Relaxed surfaces of ScBrCl (P63mc)

Miller indices refer to the conventional cell with roughly a = 3.6 Å, c = 13.0 Å. A slab's termination, or an adsorbate's site, needn't be the most stable one. Unless it was free, the lattice is the bulk crystal's, which may come from another functional.

A (0001) slab (2 Br, 2 Cl and 2 Sc atoms), relaxed in r2SCAN+rVV10 with the first 2 atoms held:
6
Lattice="3.5677 0 0 -1.7838 3.0897 0 0 0 24.8208" pbc="T T F"
Br 0 2.06 10.829
Cl 1.784 1.03 13.992
Cl 0 2.06 7.449
Sc 1.784 1.03 9.044
Sc 0 2.06 15.586
Br 1.784 1.03 17.372

A (11-20) slab (14 Br, 14 Cl and 14 Sc atoms), relaxed in r2SCAN+rVV10:
42
Lattice="6.1794 0 0 0 13.0839 0 0 0 27.3868" pbc="T T F"
Br 4.122 4.949 7.187
Cl 4.103 1.514 7.582
Sc 2.36 3.173 7.792
Br 5.154 11.494 8.991
Br 0.947 5.042 9.059
Cl 0.92 1.685 9.229
Sc 4.973 3.282 9.295
Cl 5.149 8.084 9.368
Sc 0.737 9.723 9.572
Br 2.15 11.598 10.843
Sc 2.043 3.343 10.995
Br 4.084 5.133 11.009
Cl 2.168 8.24 11.018
Cl 4.083 1.731 11.108
Sc 4.299 9.844 11.077
Cl 1.008 1.767 12.803
Sc 5.132 3.376 12.805
Br 1.013 5.15 12.798
Sc 1.051 9.899 12.775
Br 5.189 11.699 12.791
Cl 5.19 8.286 12.884
Cl 4.081 1.744 14.502
Sc 2.041 3.356 14.612
Br 4.083 5.157 14.597
Cl 2.084 8.308 14.583
Sc 4.14 9.917 14.582
Br 2.079 11.69 14.591
Sc 4.973 3.3 16.31
Cl 5.188 8.27 16.279
Cl 0.924 1.695 16.366
Sc 1.049 9.882 16.392
Br 5.187 11.673 16.38
Br 0.941 5.054 16.546
Sc 2.354 3.178 17.814
Cl 4.123 1.538 18.018
Sc 4.299 9.821 18.092
Cl 2.172 8.224 18.157
Br 2.145 11.581 18.33
Br 4.117 4.948 18.396
Sc 0.732 9.711 19.596
Cl 5.168 8.052 19.805
Br 5.15 11.487 20.202

A (11-28) slab (20 Br, 20 Cl and 20 Sc atoms), relaxed in r2SCAN+rVV10 with the first 24 atoms held:
60
Lattice="6.1794 0 0 0 19.3607 0 0 0 28.2401" pbc="T T F"
Sc 1.03 2.691 12.244
Sc 5.149 12.371 12.244
Cl 2.06 0.297 12.272
Cl 4.12 9.977 12.272
Br 2.06 5.21 12.352
Br 4.12 14.89 12.352
Sc 4.12 1.376 13.449
Sc 2.06 11.057 13.449
Cl 1.03 8.662 13.477
Cl 5.149 18.343 13.477
Br 5.149 3.895 13.557
Br 1.03 13.576 13.557
Sc 1.03 0.061 14.655
Cl 4.12 7.348 14.683
Sc 5.149 9.742 14.655
Cl 2.06 17.028 14.683
Br 2.06 2.58 14.763
Br 4.12 12.261 14.763
Cl 1.03 6.033 15.888
Sc 2.06 8.427 15.86
Cl 5.149 15.713 15.888
Sc 4.12 18.107 15.86
Br 5.149 1.265 15.968
Br 1.03 10.946 15.968
Cl 2.057 5.19 7.359
Cl 4.122 14.87 7.359
Cl 5.236 4.152 8.598
Cl 0.944 13.832 8.598
Sc 3.791 6.221 8.702
Sc 2.389 15.901 8.701
Br 2.021 7.86 9.583
Br 4.159 17.54 9.583
Sc 1.182 5.193 9.815
Sc 4.998 14.873 9.815
Cl 2.085 2.8 9.908
Cl 4.095 12.48 9.908
Br 5.207 6.572 10.937
Br 0.972 16.252 10.937
Sc 4.112 4.004 11.013
Sc 2.068 13.684 11.013
Cl 5.155 1.602 11.072
Cl 1.024 11.282 11.072
Cl 4.05 4.668 17.124
Sc 5.16 7.075 17.105
Cl 2.13 14.349 17.124
Sc 1.019 16.756 17.105
Br 4.121 9.6 17.201
Br 2.059 19.28 17.201
Cl 1.075 3.362 18.153
Cl 5.104 13.043 18.154
Sc 1.918 5.814 18.258
Sc 4.261 15.495 18.258
Br 1.021 8.335 18.411
Br 5.159 18.016 18.411
Sc 5.484 4.632 19.203
Sc 0.695 14.314 19.203
Br 4.068 6.843 19.685
Br 2.112 16.524 19.685
Br 1.058 5.434 20.905
Br 5.121 15.116 20.905

A (10-15) slab (12 Br, 12 Cl and 12 Sc atoms), relaxed in r2SCAN+rVV10 with the first 18 atoms held:
36
Lattice="3.5677 0 0 1.7838 20.2445 0 0 0 27.7954" pbc="T T F"
Cl 1.784 15.043 11.444
Sc 1.784 7.132 11.664
Cl 1.784 4.528 11.776
Sc 3.568 16.861 11.997
Br 3.568 19.584 12.025
Br 3.568 9.069 12.358
Cl 3.568 12.685 13.441
Sc 3.568 4.774 13.661
Cl 3.568 2.17 13.773
Sc 1.784 14.503 13.994
Br 1.784 17.227 14.022
Br 1.784 6.712 14.355
Cl 1.784 10.328 15.437
Sc 1.784 2.416 15.658
Cl 3.568 20.057 15.77
Sc 3.568 12.146 15.99
Br 3.568 14.869 16.019
Br 3.568 4.354 16.352
Cl 1.784 19.606 7.25
Cl 1.784 9.045 7.89
Sc 1.784 0.875 8.136
Cl 3.568 17.314 9.455
Sc 3.568 9.52 9.613
Br 3.568 1.881 9.778
Cl 3.568 6.866 9.832
Sc 1.784 19.14 10.006
Br 1.784 11.426 10.197
Cl 3.568 8.024 17.261
Sc 3.568 0.081 17.653
Cl 1.784 17.566 17.685
Sc 1.784 9.656 17.993
Br 1.784 12.434 18.026
Br 1.784 1.995 18.403
Sc 3.568 18.154 19.322
Br 3.568 9.919 19.966
Br 1.784 19.611 20.587
